Relaxed structures from a DFT study of an O vacancy near the interface of amorphous HfO2 on amorphous Al2O3

They can include metastable forms and reference structures, such as a clean host or a free molecule. Learned potentials proposed many of the starting structures, and made any amorphous part.

A periodic cell (Al52Hf40O157, charge +2), relaxed in r2SCAN:
249
Lattice="11 0 0 0 11 0 0 0 23.3476" pbc="T T T"
Al 3.355 7.031 0.001
O 0.783 4.441 0.106
Al 7.951 5.776 0.187
Hf 0.135 6.496 0.236
Hf 1.204 9.421 0.33
O 3.805 5.269 0.421
O 2.385 0.103 0.468
Hf 4.579 2.459 0.542
O 9.627 3.042 0.53
Hf 4.524 10.103 0.739
Hf 8.153 1.768 0.847
O 7.221 7.247 0.827
O 1.794 7.49 1.138
O 10.145 8.248 1.116
Hf 8.12 8.973 1.086
O 4.498 7.707 1.255
O 6.349 9.979 1.547
O 8.718 10.997 1.522
O 1.021 1.903 1.614
O 7.601 4.911 1.7
Hf 5.442 5.839 1.849
O 4.355 1.151 1.91
O 5.128 3.773 2.034
O 10.327 5.682 2.012
Hf 0.105 3.732 2.162
O 1.005 9.732 2.371
O 3.543 9.903 2.458
O 7.03 1.735 2.601
Hf 2.336 0.633 2.712
O 1.69 4.331 3.023
Hf 3 7.992 2.979
Hf 10.779 8.136 3.118
O 8.364 8.999 3.134
O 3.957 6.25 3.291
Hf 7.365 10.869 3.376
Hf 8.442 5.208 3.492
O 6.58 6.406 3.528
O 9.583 3.452 3.564
Hf 5.297 2.629 3.739
O 1.335 7.055 3.682
O 3.49 1.761 4.093
O 9.445 6.941 4.179
O 1.235 0.821 4.39
O 7.095 3.909 4.399
O 8.947 0.488 4.485
O 4.488 4.215 4.637
Hf 2.577 5.203 4.575
Hf 7.445 7.926 4.718
O 6.295 9.714 4.651
O 3.251 8.606 4.838
O 10.821 9.064 4.906
O 6.462 1.497 5.146
Hf 8.415 2.437 5.081
Hf 10.774 0.02 5.449
O 1.901 3.528 5.548
Hf 5.691 5.56 5.63
O 7.754 6.016 5.708
O 5.772 7.59 5.891
Hf 4.621 9.278 6.014
O 4.163 0.258 6.088
Hf 2.611 1.622 6.058
O 10.037 5.074 6.122
O 1.298 6.052 6.06
Hf 10.492 7.184 6.117
O 10.275 2.016 6.154
O 8.58 8.618 6.177
O 3.787 5.91 6.428
O 1.414 10.998 6.791
O 8.101 3.141 6.917
O 4.338 2.798 6.984
Hf 0.643 4.133 7.008
Hf 5.644 1.217 7.195
O 0.895 8.193 7.326
O 9.914 10.574 7.393
O 7.74 0.79 7.493
O 6.265 5.008 7.502
Hf 8.408 5.08 7.483
Hf 7.923 9.807 7.586
Hf 2.538 6.941 7.668
O 5.881 10.099 7.673
O 1.596 2.414 7.808
O 3.663 8.7 7.827
O 9.53 6.934 7.859
Hf 9.441 1.766 8.07
O 10.069 3.787 8.398
O 1.478 5.333 8.422
Hf 0.661 9.932 8.354
Hf 4.872 4.021 8.607
O 3.872 0.78 8.668
O 6.003 2.349 8.911
O 4.094 5.896 9.284
O 10.996 0.801 9.353
O 8.384 9.243 9.388
Hf 4.269 9.919 9.42
O 8.373 5.455 9.536
Hf 2.215 1.664 9.595
O 3.172 3.522 9.668
O 2.128 10.332 9.754
Hf 9.422 7.325 9.87
O 10.983 8.683 9.912
O 8.859 2.161 9.976
O 2.231 7.308 9.955
O 5.773 8.453 10.011
Hf 2.171 5.229 10.307
O 5.843 10.938 10.421
O 0.782 3.756 10.531
Hf 9.59 4.027 10.493
O 5.617 3.993 10.747
Hf 5.605 1.89 10.86
Hf 4.517 7.134 10.856
O 10.546 6.043 10.988
Hf 7.233 9.598 11.071
O 3.715 1.527 11.229
Hf 10.183 0.815 11.267
Hf 1.506 8.887 11.341
O 3.628 8.948 11.279
O 8.371 7.861 11.499
O 1.284 1.418 11.571
O 8.243 0.259 11.764
O 8.262 4.425 12.021
Al 6.542 4.781 11.967
O 6.137 6.514 12.013
O 10.153 2.659 12.103
O 3.226 5.961 12.056
O 10.969 10.109 12.121
Al 0.861 3.132 12.193
Al 2.749 1.195 12.704
O 6.479 2.065 12.684
Al 10.742 6.261 12.752
O 1.115 7.451 12.83
Al 7.481 7.33 12.977
O 6.851 9.1 13.032
O 0.604 4.732 13.053
Al 8.113 1.32 13.311
O 2.231 2.891 13.349
O 2.107 10.472 13.261
O 4.289 0.599 13.572
O 9.062 6.317 13.555
Al 2.732 6.667 13.646
O 9.794 0.728 13.707
O 6.553 4.609 13.764
Al 8.346 4.532 13.931
Al 0.311 10.689 13.88
Al 5.63 1.524 14.163
O 3.521 8.214 14.186
O 8.594 2.805 14.292
Al 3.57 10.051 14.269
O 7.023 0.468 14.552
Al 1.464 4.085 14.605
O 4.317 5.91 14.646
Al 6.828 9.702 14.701
O 6.769 7.333 14.763
O 0.84 1.231 14.91
Al 10.193 2.121 14.886
Al 5.371 4.58 15.009
O 1.803 5.863 14.994
Al 4.946 7.552 15.172
O 10.736 9.703 15.239
O 10.787 3.816 15.326
O 5.223 2.785 15.36
O 5.164 9.55 15.383
O 3.129 10.994 15.744
O 8.368 5.181 15.784
O 8.142 9.207 15.802
Al 8.207 7.284 15.906
O 2.347 3.27 15.971
Al 2.158 1.441 16.06
O 9.974 7.101 16.168
O 9.682 1.288 16.367
Al 10.105 5.128 16.388
Al 9.264 10.499 16.425
Al 10.974 8.527 16.504
Al 1.865 6.276 16.693
O 5.838 4.787 16.76
O 4.843 7.297 16.94
Al 4.315 10.44 16.961
O 1.579 7.977 17.1
Al 5.521 2.697 17.181
Al 7.58 4.853 17.441
O 0.503 5.494 17.373
O 5.324 0.93 17.453
Al 8.65 1.847 17.627
O 7.274 2.945 17.605
O 7.512 6.892 17.555
O 8.03 0.189 17.722
Al 2.492 3.511 17.741
O 2.982 5.383 17.666
O 10.321 9.76 17.68
O 2.527 1.664 17.791
Al 4.682 5.696 17.795
O 9.455 4.339 17.954
O 5.477 9.564 18.055
O 2.916 10.155 18.108
Al 6.037 7.909 18.214
O 4.326 3.531 18.336
Al 6.492 10.926 18.438
Al 2.179 8.692 18.647
O 1.15 3.549 18.961
Al 0.099 5.116 19.07
O 5.396 6.46 19.245
Al 2.727 0.563 19.266
O 9.405 2.053 19.264
O 7.595 5.1 19.302
Al 10.766 10.418 19.266
O 7.355 8.606 19.388
Al 8.075 6.86 19.454
O 0.909 0.754 19.613
Al 8.779 3.839 19.629
O 9.802 6.795 19.579
O 0.744 9.012 19.66
O 3.134 7.813 19.812
O 1.152 6.265 19.918
Al 0.267 2.408 20.025
O 6.575 0.563 20.116
Al 4.095 3.372 20.108
O 3.919 1.662 20.24
O 9.44 10.727 20.38
O 10.307 4.144 20.523
Al 0.09 7.576 20.464
O 3.486 10.367 20.532
Al 8.242 1.196 20.6
Al 2.737 6.255 20.688
O 5.485 4.121 20.784
O 2.969 4.475 20.912
O 7.964 2.972 20.953
Al 5.796 5.971 21.043
Al 4.93 0.291 21.053
O 7.284 6.974 21.139
Al 3.931 8.743 21.142
Al 7.141 8.728 21.169
O 5.564 9.419 21.56
O 4.351 6.885 21.677
O 0.372 2.345 21.841
Al 6.7 3.628 21.9
Al 9.541 10.548 22.142
O 0.139 8.069 22.158
O 8.452 0.912 22.346
O 1.986 6.263 22.348
Al 10.376 3.823 22.409
O 8.354 9.251 22.375
O 6.566 5.186 22.639
O 9.503 5.498 22.714
O 4.875 0.667 22.766
Al 2.506 4.49 22.753
O 3.115 8.857 22.78
O 0.081 10.891 22.864
O 2.786 2.724 23.029
Al 1.299 1.469 23.2
O 6.511 2.571 23.237

A periodic cell (Al52Hf40O157, charge +2), relaxed in r2SCAN:
249
Lattice="11 0 0 0 11 0 0 0 23.3476" pbc="T T T"
Al 3.365 7.183 0.023
O 0.789 4.546 0.052
Al 7.961 5.836 0.198
Hf 0.145 6.583 0.199
O 3.844 5.442 0.447
Hf 1.234 9.515 0.367
O 2.442 0.196 0.541
O 9.718 3.078 0.498
Hf 4.677 2.569 0.566
O 7.195 7.318 0.779
Hf 4.569 10.158 0.808
Hf 8.247 1.798 0.856
O 1.825 7.578 1.127
O 10.165 8.34 1.12
Hf 8.142 9.038 1.122
O 4.494 7.892 1.269
O 8.769 0.025 1.56
O 6.386 10.076 1.605
O 1.06 1.994 1.68
O 7.641 4.992 1.705
Hf 5.427 5.965 1.881
O 4.434 1.299 1.972
O 5.187 3.897 2.033
O 10.407 5.829 2.005
Hf 0.123 3.845 2.122
O 1.087 9.722 2.418
O 7.104 1.806 2.599
O 3.614 10.026 2.552
Hf 2.404 0.74 2.771
O 1.722 4.396 2.997
Hf 2.977 8.117 3.011
Hf 10.788 8.115 3.11
O 8.349 9.025 3.156
O 3.952 6.362 3.278
Hf 7.364 10.931 3.416
O 9.605 3.521 3.526
Hf 8.422 5.245 3.529
O 6.584 6.464 3.54
Hf 5.335 2.693 3.728
O 1.357 7.08 3.693
O 3.522 1.846 4.135
O 9.44 6.96 4.191
O 1.282 0.844 4.426
O 7.103 3.937 4.406
O 8.985 0.513 4.482
O 4.501 4.289 4.609
Hf 2.58 5.259 4.567
Hf 7.442 7.966 4.742
O 6.314 9.75 4.697
O 3.223 8.653 4.881
O 10.82 9.069 4.896
O 6.495 1.501 5.093
Hf 8.461 2.465 5.054
Hf 10.804 0.018 5.453
O 1.918 3.566 5.541
Hf 5.678 5.594 5.668
O 7.742 6.039 5.718
O 5.77 7.621 5.911
Hf 4.615 9.302 6.044
O 4.179 0.283 6.074
Hf 2.628 1.657 6.085
O 10.291 2.039 6.142
O 10.016 5.064 6.091
O 1.278 6.064 6.058
Hf 10.482 7.192 6.119
O 8.596 8.614 6.204
O 3.772 5.957 6.421
O 1.421 0.004 6.812
O 8.09 3.134 6.893
O 4.36 2.817 6.983
Hf 0.632 4.143 6.985
Hf 5.654 1.227 7.191
O 0.883 8.203 7.321
O 9.91 10.584 7.377
O 7.738 0.791 7.484
O 6.256 5.01 7.518
Hf 8.401 5.071 7.48
Hf 7.918 9.812 7.594
Hf 2.516 6.954 7.679
O 5.876 10.111 7.691
O 1.586 2.432 7.793
O 3.656 8.706 7.837
O 9.535 6.902 7.859
Hf 9.442 1.764 8.055
O 10.053 3.786 8.384
O 1.462 5.335 8.413
Hf 0.649 9.934 8.364
O 3.853 0.771 8.642
Hf 4.879 4.013 8.645
O 6.001 2.324 8.927
O 10.981 0.795 9.338
O 4.095 5.881 9.298
O 8.385 9.229 9.387
Hf 4.253 9.915 9.431
O 8.353 5.434 9.53
Hf 2.195 1.66 9.578
O 3.153 3.518 9.648
O 2.12 10.322 9.756
O 2.236 7.297 9.948
Hf 9.422 7.3 9.867
O 10.982 8.65 9.897
O 8.843 2.142 9.955
O 5.76 8.424 10.015
Hf 2.148 5.211 10.301
O 5.825 10.904 10.433
O 0.765 3.722 10.506
Hf 9.563 4.006 10.486
O 5.588 3.961 10.761
Hf 5.604 1.851 10.872
Hf 4.498 7.116 10.876
O 10.527 5.999 10.976
Hf 7.223 9.553 11.069
O 3.698 1.52 11.189
Hf 10.147 0.794 11.259
Hf 1.494 8.871 11.349
O 3.623 8.934 11.288
O 1.262 1.392 11.535
O 8.366 7.81 11.493
O 8.202 0.242 11.748
O 8.217 4.376 12.015
Al 6.5 4.748 11.991
O 6.118 6.484 12.047
O 10.13 2.636 12.096
O 3.203 5.917 12.051
O 10.939 10.083 12.068
Al 0.84 3.092 12.165
Al 2.727 1.15 12.652
O 6.454 2.033 12.703
Al 10.719 6.22 12.742
O 1.091 7.397 12.788
O 0.606 4.697 13.019
Al 7.49 7.288 12.995
O 6.885 9.05 13.022
O 2.097 10.427 13.168
Al 8.078 1.256 13.327
O 2.193 2.826 13.336
O 4.262 0.558 13.503
O 9.045 6.24 13.55
Al 2.665 6.606 13.644
O 9.766 0.66 13.684
O 6.514 4.542 13.788
Al 0.295 10.597 13.847
Al 8.318 4.479 13.912
Al 5.586 1.461 14.152
O 3.452 8.136 14.162
Al 3.549 9.979 14.183
O 8.562 2.755 14.302
O 6.972 0.405 14.559
Al 1.418 4.031 14.568
O 4.261 5.838 14.651
Al 6.819 9.619 14.696
O 6.752 7.332 14.813
O 0.789 1.143 14.906
Al 10.15 2.022 14.897
Al 5.316 4.505 15.025
O 1.713 5.804 15.006
O 10.985 9.419 15.056
Al 4.888 7.499 15.166
O 5.107 9.489 15.217
O 10.755 3.746 15.281
O 5.13 2.678 15.402
O 3.144 10.952 15.67
O 8.298 5.196 15.832
O 8.181 9.187 15.778
O 2.313 3.221 15.921
Al 2.148 1.378 15.972
Al 8.16 7.267 16.023
O 9.56 1.184 16.348
O 9.927 7.022 16.271
Al 10.034 4.958 16.42
Al 10.941 8.482 16.463
Al 9.037 10.49 16.629
O 5.833 4.83 16.716
Al 1.728 6.171 16.71
Al 4.328 10.347 16.859
O 4.728 7.258 16.952
O 1.508 7.856 17.143
Al 5.361 2.445 17.221
Al 7.522 4.478 17.329
O 7.051 2.753 17.479
O 0.391 5.325 17.497
Al 8.588 1.895 17.611
O 2.93 5.297 17.615
O 5.632 9.493 17.634
O 10.334 9.783 17.626
O 2.571 1.6 17.679
Al 2.574 3.426 17.668
O 9.302 3.784 17.65
Al 4.639 5.646 17.736
O 7.48 7.201 17.728
O 7.907 0.184 17.81
O 5.105 0.796 17.772
O 2.985 10.034 18.047
O 4.335 3.474 18.342
Al 5.899 7.914 18.26
Al 2.188 8.619 18.602
Al 6.465 10.685 18.652
Al 2.966 0.492 19.109
O 1.457 3.516 19.079
O 7.787 4.983 19.102
Al 0.54 5.011 19.223
O 5.315 6.333 19.237
Al 10.841 10.452 19.221
O 9.167 1.993 19.27
Al 8.151 6.709 19.339
O 1.119 0.63 19.574
Al 9.014 3.753 19.573
O 0.829 9.063 19.632
O 6.771 9.116 19.618
O 9.722 7.207 19.652
O 3.249 7.96 19.838
O 1.257 6.436 19.898
Al 4.06 3.434 20.127
O 6.66 0.737 20.251
O 3.175 1.937 20.313
Al 1.361 2.216 20.288
O 10.418 4.405 20.433
O 4.045 10.512 20.352
O 9.561 10.728 20.401
Al 0.11 7.71 20.474
Al 8.381 1.232 20.648
Al 2.843 6.425 20.733
O 5.583 3.972 20.762
O 7.242 7.007 20.863
O 3.092 4.655 20.967
Al 5.783 5.954 21.011
O 8.382 3.165 21.217
Al 4.066 8.859 21.164
Al 5.381 0.135 21.312
Al 7.159 8.71 21.279
O 4.44 7.004 21.695
O 0.564 2.438 21.848
Al 6.87 3.659 21.884
O 5.662 9.436 21.994
Al 9.634 10.514 22.147
O 0.181 8.211 22.171
Al 10.324 3.868 22.285
O 2.029 6.393 22.346
O 8.5 0.864 22.383
O 8.435 9.22 22.395
O 6.64 5.258 22.532
O 9.508 5.592 22.713
O 3.117 8.996 22.718
O 4.907 0.769 22.83
Al 2.546 4.627 22.81
O 0.126 10.998 22.919
O 2.863 2.873 23.123
O 6.615 2.636 23.244
Al 1.363 1.576 23.301

A periodic cell (Al52Hf40O157), relaxed in r2SCAN:
249
Lattice="11 0 0 0 11 0 0 0 23.3476" pbc="T T T"
Al 3.286 7.197 0.04
O 0.724 4.556 0.174
Hf 0.018 6.596 0.239
Hf 1.169 9.526 0.348
Hf 4.7 2.425 0.45
O 2.394 0.187 0.531
O 9.685 3.094 0.498
O 3.732 5.498 0.571
O 7.096 7.275 0.64
Hf 8.202 1.84 0.812
Hf 4.492 10.089 0.917
O 10.046 8.272 1.147
Hf 8.048 8.971 1.08
O 1.726 7.64 1.187
O 4.419 7.88 1.321
O 8.626 10.992 1.484
O 7.486 5 1.588
O 0.965 1.956 1.71
O 6.307 9.922 1.716
Hf 5.371 5.898 1.853
O 4.401 1.169 1.96
O 5.086 3.818 1.971
O 10.184 5.689 2.031
Hf 0.068 3.806 2.159
O 0.881 9.875 2.366
O 7.076 1.79 2.616
O 3.445 9.97 2.616
Hf 2.355 0.75 2.758
O 1.651 4.439 3.035
Hf 2.9 8.041 3.058
Hf 10.673 8.324 3.142
O 8.403 9.037 3.153
Hf 8.425 5.284 3.339
O 3.916 6.329 3.331
Hf 7.38 10.915 3.368
O 9.54 3.503 3.531
O 6.594 6.483 3.494
Hf 5.303 2.668 3.668
O 1.195 7.189 3.712
O 3.496 1.849 4.122
O 9.412 6.983 4.19
O 7.082 3.981 4.345
O 8.962 0.564 4.484
O 1.272 0.872 4.451
O 4.501 4.255 4.609
Hf 2.598 5.199 4.599
Hf 7.451 7.954 4.737
O 6.329 9.762 4.694
O 3.198 8.587 4.939
Hf 8.392 2.518 5.049
O 10.763 9.163 4.964
O 6.452 1.567 5.142
Hf 10.771 0.111 5.481
O 1.905 3.538 5.557
Hf 5.704 5.573 5.643
O 7.738 6.063 5.75
O 5.746 7.603 5.862
O 1.314 6.068 6.049
Hf 4.628 9.301 6.017
O 4.172 0.282 6.075
Hf 2.626 1.649 6.091
O 10.045 5.094 6.119
Hf 10.518 7.194 6.086
O 10.284 2.092 6.171
O 8.567 8.631 6.22
O 3.8 5.895 6.458
O 1.418 0.03 6.827
O 8.097 3.184 6.905
O 4.343 2.83 6.991
Hf 0.632 4.141 7.005
Hf 5.651 1.25 7.177
O 0.908 8.221 7.312
O 9.906 10.632 7.408
O 7.731 0.831 7.494
O 6.269 5.026 7.519
Hf 8.417 5.119 7.482
Hf 7.924 9.845 7.594
Hf 2.541 6.967 7.664
O 5.881 10.126 7.675
O 1.603 2.44 7.823
O 3.69 8.71 7.834
O 9.581 6.937 7.853
Hf 9.428 1.804 8.079
O 10.07 3.809 8.413
O 1.488 5.34 8.399
Hf 0.653 9.948 8.364
Hf 4.877 4.042 8.619
O 3.873 0.797 8.662
O 6.008 2.368 8.91
O 4.115 5.911 9.29
O 0.002 0.829 9.364
O 8.402 9.244 9.377
Hf 4.285 9.93 9.415
O 8.381 5.479 9.536
Hf 2.215 1.668 9.607
O 3.18 3.526 9.672
O 2.13 10.347 9.747
O 2.214 7.317 9.917
Hf 9.44 7.328 9.866
O 10.992 8.689 9.915
O 8.853 2.178 9.985
O 5.799 8.45 10.003
Hf 2.173 5.238 10.289
O 5.867 10.944 10.41
Hf 9.585 4.043 10.516
O 0.788 3.778 10.557
O 5.619 3.99 10.778
Hf 5.608 1.895 10.853
Hf 4.549 7.129 10.863
O 10.544 6.04 11.003
Hf 7.253 9.597 11.066
O 3.722 1.516 11.232
O 3.645 8.95 11.224
Hf 10.206 0.828 11.288
Hf 1.528 8.878 11.348
O 8.382 7.856 11.49
O 1.294 1.439 11.584
O 8.267 0.253 11.764
O 8.257 4.428 12.043
O 3.208 5.943 11.991
O 6.147 6.482 12.021
O 10.168 2.682 12.107
Al 6.522 4.737 12.054
O 10.991 10.104 12.102
Al 0.876 3.166 12.231
Al 2.753 1.197 12.716
O 6.502 2.067 12.663
Al 10.751 6.258 12.769
O 1.12 7.435 12.825
Al 7.493 7.31 12.97
O 6.838 9.074 12.992
O 0.645 4.758 13.108
O 2.135 10.445 13.214
Al 8.147 1.313 13.32
O 2.249 2.891 13.368
O 4.282 0.6 13.586
O 9.075 6.323 13.56
Al 2.741 6.581 13.62
O 9.84 0.714 13.685
O 6.589 4.563 13.848
Al 0.348 10.65 13.876
Al 8.379 4.522 13.975
O 3.548 8.173 13.971
Al 5.646 1.516 14.134
Al 3.597 9.999 14.235
O 8.647 2.788 14.293
O 4.376 5.824 14.443
O 7.031 0.449 14.508
Al 1.534 4.067 14.698
O 6.757 7.283 14.73
Al 6.841 9.682 14.662
O 0.881 1.177 14.896
Al 10.237 2.097 14.917
Al 4.893 7.488 14.99
Al 5.385 4.571 15.12
O 1.961 5.817 15.078
O 10.834 9.607 15.209
O 5.18 9.467 15.284
O 5.253 2.734 15.359
O 10.844 3.786 15.356
O 8.235 9.16 15.619
O 8.446 5.179 15.793
O 3.125 10.838 15.752
Al 8.216 7.278 15.88
O 2.417 3.177 16.009
Al 2.202 1.34 16.051
O 9.987 7.057 16.218
O 9.682 1.193 16.332
Al 9.334 10.397 16.363
Al 10.262 5.166 16.451
Al 0.062 8.432 16.508
O 4.25 7.287 16.641
O 5.867 4.94 16.831
Al 2.316 6.232 16.821
Al 4.342 10.248 16.975
Al 5.567 2.289 17.108
O 1.621 7.888 17.151
O 7.28 2.833 17.304
Al 7.615 4.656 17.305
O 5.417 0.599 17.423
O 0.752 5.466 17.362
O 7.346 7.162 17.459
Al 8.547 1.65 17.563
O 10.385 9.702 17.637
O 8.033 10.973 17.608
O 2.531 1.51 17.764
Al 2.654 3.348 17.812
Al 5.578 7.538 17.768
O 9.614 4.375 17.968
O 3.195 5.162 17.958
O 5.47 9.248 17.987
O 4.49 3.132 18.192
O 2.949 10.041 18.165
Al 4.91 4.885 18.449
Al 6.75 10.313 18.589
Al 2.109 8.635 18.674
O 1.245 3.487 18.989
Al 0.198 4.946 19.019
O 7.588 5.116 19.049
O 9.107 2.058 19.15
Al 2.753 0.473 19.242
O 5.33 6.531 19.155
Al 7.943 7.012 19.24
Al 10.73 10.386 19.246
O 9.637 7.023 19.524
O 7.528 8.923 19.48
O 0.937 0.614 19.614
Al 8.78 3.846 19.598
O 0.7 8.987 19.687
O 3.037 7.852 19.919
O 1.032 6.226 19.99
O 6.646 0.441 20.103
Al 1.124 2.275 20.25
O 2.912 1.958 20.338
O 5.25 4.398 20.261
O 9.46 10.789 20.379
Al 8.232 1.284 20.531
Al 10.957 7.575 20.452
O 3.807 10.531 20.484
O 10.23 4.231 20.553
O 7.738 3.035 20.838
Al 2.615 6.285 20.787
Al 3.981 3.213 20.898
Al 5.702 6.079 20.951
O 7.231 6.994 20.98
Al 3.957 8.789 21.142
Al 5.305 0.079 21.234
O 2.858 4.541 21.218
Al 7.249 8.724 21.191
O 5.646 9.319 21.638
Al 6.322 3.501 21.704
O 4.3 6.954 21.713
O 0.522 2.441 21.918
Al 9.545 10.633 22.122
O 0.04 8.134 22.167
O 8.478 1.019 22.302
Al 10.384 3.894 22.344
O 6.396 5.131 22.4
O 8.373 9.325 22.425
O 1.908 6.409 22.454
O 9.433 5.575 22.723
O 3.094 8.988 22.766
O 5.055 0.54 22.898
O 0.057 10.992 22.909
Al 2.462 4.623 22.988
Al 1.323 1.577 23.32
O 6.65 2.702 23.302
O 2.78 2.849 23.294
Al 7.769 5.756 23.33

A periodic cell (Al52Hf40O157, charge +1, net moment 1 μB), relaxed in r2SCAN:
249
Lattice="11 0 0 0 11 0 0 0 23.3476" pbc="T T T"
O 6.631 2.641 0.023
Al 3.358 7.024 -0.001
O 0.782 4.46 0.11
Al 7.912 5.731 0.137
Hf 0.132 6.503 0.224
Hf 1.208 9.423 0.342
O 3.802 5.261 0.428
O 2.389 0.108 0.478
Hf 4.612 2.539 0.468
O 9.678 3.071 0.562
Hf 4.545 10.139 0.711
O 7.215 7.227 0.775
Hf 8.205 1.806 0.891
O 10.145 8.249 1.117
Hf 8.12 8.948 1.079
O 1.783 7.479 1.153
O 4.49 7.687 1.262
O 8.703 10.971 1.53
O 1.007 1.889 1.644
O 6.348 9.958 1.561
O 7.612 4.916 1.685
O 4.39 1.181 1.884
Hf 5.445 5.847 1.853
O 5.141 3.799 2.041
O 10.359 5.713 2.038
Hf 0.132 3.739 2.16
O 1.031 9.696 2.386
O 3.568 9.909 2.446
Hf 2.382 0.642 2.7
O 7.107 1.746 2.686
O 1.73 4.324 3.016
Hf 3.018 8.003 2.968
Hf 10.81 8.078 3.103
O 8.359 8.963 3.13
O 3.988 6.265 3.323
Hf 7.382 10.837 3.35
O 9.594 3.45 3.55
Hf 8.453 5.207 3.471
O 6.605 6.41 3.523
Hf 5.301 2.618 3.707
O 1.376 7.029 3.699
O 3.505 1.752 4.097
O 9.457 6.928 4.193
O 1.26 0.801 4.391
O 7.107 3.922 4.392
O 8.944 0.457 4.5
O 4.496 4.196 4.64
Hf 2.591 5.206 4.57
Hf 7.456 7.918 4.728
O 6.318 9.718 4.675
O 3.264 8.629 4.83
O 10.834 9.037 4.893
Hf 8.405 2.422 5.051
O 6.439 1.531 5.191
Hf 10.786 10.998 5.43
O 1.903 3.524 5.546
Hf 5.699 5.547 5.62
O 7.759 6.017 5.722
O 5.769 7.58 5.883
Hf 2.606 1.614 6.048
Hf 4.633 9.276 6.012
O 4.159 0.254 6.105
O 10.278 1.999 6.136
O 10.048 5.072 6.124
O 1.308 6.048 6.069
Hf 10.5 7.179 6.119
O 8.594 8.61 6.188
O 3.796 5.898 6.436
O 1.415 10.988 6.794
O 8.122 3.135 6.898
O 4.323 2.796 7.003
Hf 0.651 4.131 7.003
Hf 5.646 1.224 7.191
O 0.902 8.188 7.333
O 9.918 10.57 7.389
O 7.742 0.791 7.513
O 6.268 4.991 7.496
Hf 8.413 5.069 7.476
Hf 7.926 9.809 7.583
Hf 2.546 6.932 7.669
O 5.884 10.099 7.682
O 1.59 2.405 7.809
O 3.671 8.693 7.828
O 9.541 6.922 7.865
Hf 9.453 1.762 8.051
O 10.076 3.781 8.397
O 1.479 5.328 8.425
Hf 0.662 9.927 8.353
Hf 4.869 4.019 8.603
O 3.873 0.778 8.69
O 6.004 2.353 8.917
O 4.093 5.897 9.283
O 0.001 0.793 9.355
O 8.382 9.234 9.384
Hf 4.269 9.914 9.419
O 8.372 5.445 9.534
Hf 2.212 1.661 9.597
O 3.167 3.52 9.67
O 2.127 10.322 9.757
Hf 9.421 7.315 9.87
O 10.979 8.677 9.919
O 8.869 2.152 9.969
O 2.227 7.304 9.959
O 5.774 8.445 10.018
Hf 2.165 5.221 10.309
O 5.839 10.932 10.434
O 0.778 3.749 10.541
Hf 9.584 4.016 10.491
O 5.604 3.99 10.758
Hf 5.595 1.888 10.862
Hf 4.513 7.127 10.86
O 10.544 6.033 10.99
Hf 7.234 9.595 11.069
O 3.706 1.532 11.238
Hf 10.184 0.812 11.266
Hf 1.504 8.879 11.344
O 3.626 8.942 11.279
O 8.369 7.852 11.5
O 1.28 1.414 11.578
O 8.245 0.256 11.766
O 8.254 4.415 12.022
Al 6.531 4.766 11.985
O 3.216 5.95 12.049
O 6.132 6.502 12.021
O 10.147 2.654 12.107
O 10.97 10.108 12.128
Al 0.856 3.126 12.204
Al 2.747 1.188 12.712
O 6.474 2.069 12.685
Al 10.739 6.251 12.753
O 1.109 7.44 12.83
Al 7.477 7.324 12.978
O 6.847 9.093 13.023
O 0.609 4.728 13.063
Al 8.112 1.322 13.313
O 2.107 10.472 13.276
O 2.222 2.88 13.366
O 4.292 0.596 13.568
O 9.061 6.301 13.555
Al 2.728 6.644 13.647
O 9.788 0.724 13.724
O 6.554 4.593 13.782
Al 8.346 4.531 13.935
Al 0.308 10.688 13.891
Al 5.627 1.525 14.171
O 3.511 8.198 14.167
O 8.591 2.806 14.3
Al 3.58 10.043 14.279
O 7.018 0.47 14.543
Al 1.458 4.082 14.624
O 4.315 5.877 14.603
Al 6.816 9.709 14.687
O 6.767 7.324 14.759
O 0.825 1.23 14.93
Al 10.18 2.118 14.913
Al 5.372 4.561 15.034
O 1.807 5.859 15.014
Al 4.931 7.527 15.144
O 10.752 9.696 15.249
O 10.777 3.819 15.331
O 5.227 2.761 15.399
O 5.157 9.533 15.354
O 3.142 0.011 15.742
O 8.363 5.193 15.811
O 8.152 9.225 15.758
Al 8.195 7.324 15.916
O 2.337 3.274 15.99
Al 2.152 1.445 16.064
O 9.959 7.105 16.176
O 9.658 1.287 16.392
Al 10.1 5.127 16.407
Al 9.264 10.495 16.43
Al 10.975 8.519 16.518
Al 1.878 6.269 16.719
O 5.865 4.819 16.756
O 4.754 7.227 16.889
Al 4.306 10.483 16.99
O 1.577 7.969 17.115
Al 5.508 2.584 17.236
Al 7.584 4.762 17.417
O 0.495 5.503 17.385
O 5.366 0.852 17.523
O 7.261 2.918 17.614
O 7.478 7.085 17.56
O 8.032 0.136 17.737
Al 8.618 1.798 17.674
O 2.959 5.359 17.72
O 10.318 9.75 17.686
O 2.515 1.655 17.79
Al 2.499 3.49 17.775
Al 4.673 5.623 17.82
O 9.477 4.284 17.955
O 5.378 9.5 18.015
Al 5.916 7.875 18.132
O 2.875 10.171 18.107
O 4.329 3.511 18.329
Al 6.622 10.597 18.591
Al 2.169 8.703 18.656
O 1.13 3.524 18.977
Al 0.097 5.062 19.066
O 7.642 5.185 19.198
O 5.371 6.529 19.204
Al 2.709 0.565 19.267
O 9.369 2.051 19.307
Al 10.746 10.414 19.28
Al 8.053 6.96 19.367
O 7.264 8.877 19.39
O 0.889 0.751 19.617
O 9.76 6.933 19.552
Al 8.714 3.858 19.656
O 0.745 9.025 19.676
O 3.095 7.815 19.833
O 1.099 6.238 19.949
Al 0.23 2.389 20.038
O 6.573 0.499 20.17
O 3.879 1.669 20.209
Al 4.159 3.38 20.181
O 9.429 10.736 20.398
O 10.256 4.151 20.532
O 5.563 4.313 20.511
Al 0.072 7.592 20.465
O 3.507 10.368 20.53
Al 8.199 1.229 20.64
Al 2.712 6.247 20.69
O 7.808 2.984 20.913
O 2.975 4.473 20.926
Al 5.807 6.032 20.998
O 7.264 7.072 21.024
Al 4.906 0.36 21.055
Al 3.92 8.745 21.164
Al 7.111 8.817 21.187
O 4.343 6.899 21.672
O 5.53 9.413 21.682
O 0.353 2.354 21.847
Al 6.444 3.561 21.86
O 0.14 8.076 22.163
Al 9.546 10.582 22.158
O 8.504 0.976 22.371
Al 10.374 3.837 22.417
O 1.986 6.265 22.354
O 8.345 9.295 22.388
O 6.537 5.186 22.554
O 9.497 5.505 22.718
O 4.897 0.699 22.772
Al 2.508 4.48 22.755
O 3.094 8.857 22.796
O 0.09 10.9 22.88
O 2.729 2.722 23.078
Al 1.297 1.482 23.221
